Relaxed structures: Fm-3m Pd(100) on P4/nmm ThOS(001)

2 cells of Pd(100) on 1 of ThOS(001), with [010] along [100]; the film is strained by +1.8% and +1.8% in the plane and −2.8% along its normal. The learned potential PET-MAD placed the film on the substrate, for up to three pairs of terminations. DFT then relaxed up to 6 Å on each side of the interface, with the rest of the substrate held and the rest of the film rigid, and the same atoms of each slab alone.

The interface (O8Pd12S8Th8), relaxed in r2SCAN+rVV10:
36
Lattice="3.9669 0 0 0 3.9669 0 0 0 50.4" pbc="T T F"
S 1.977 0.003 7.168
Th 3.966 1.981 8.298
O 0.002 0 9.628
O 1.986 1.984 9.629
Th 1.984 0.002 10.969
S 0 1.983 12.056
S 1.983 0 13.932
Th 0 1.983 15.019
O 0 0 16.37
O 1.983 1.983 16.37
Th 1.983 0 17.721
S 0 1.983 18.809
S 1.983 0 20.685
Th 0 1.983 21.772
O 0 0 23.123
O 1.983 1.983 23.123
Th 1.983 0 24.474
S 0 1.983 25.562
S 1.983 0 27.438
Th 3.966 1.983 28.521
O 0 0 29.873
O 1.984 1.984 29.873
Th 1.983 0.001 31.221
S 0 1.984 32.349
Pd 3.963 0.001 33.831
Pd 1.98 1.984 33.833
Pd 1.979 0.001 35.83
Pd 3.963 1.984 35.758
Pd 3.963 0 37.677
Pd 1.979 1.984 37.677
Pd 1.979 0 39.546
Pd 3.962 1.983 39.546
Pd 3.962 0 41.419
Pd 1.979 1.984 41.419
Pd 1.979 0 43.282
Pd 3.962 1.983 43.282

The strained slab of Fm-3m Pd(100) alone (Pd12), relaxed in r2SCAN+rVV10:
12
Lattice="3.9669 0 0 0 3.9669 0 0 0 22.4" pbc="T T F"
Pd 1.974 1.983 6.536
Pd 3.959 3.966 6.537
Pd 3.958 1.982 8.41
Pd 1.975 3.966 8.41
Pd 1.974 1.982 10.273
Pd 3.958 3.965 10.273
Pd 3.958 1.982 12.138
Pd 1.974 3.965 12.138
Pd 1.975 1.982 14.011
Pd 3.958 3.965 14.011
Pd 3.958 1.982 15.874
Pd 1.974 3.965 15.874
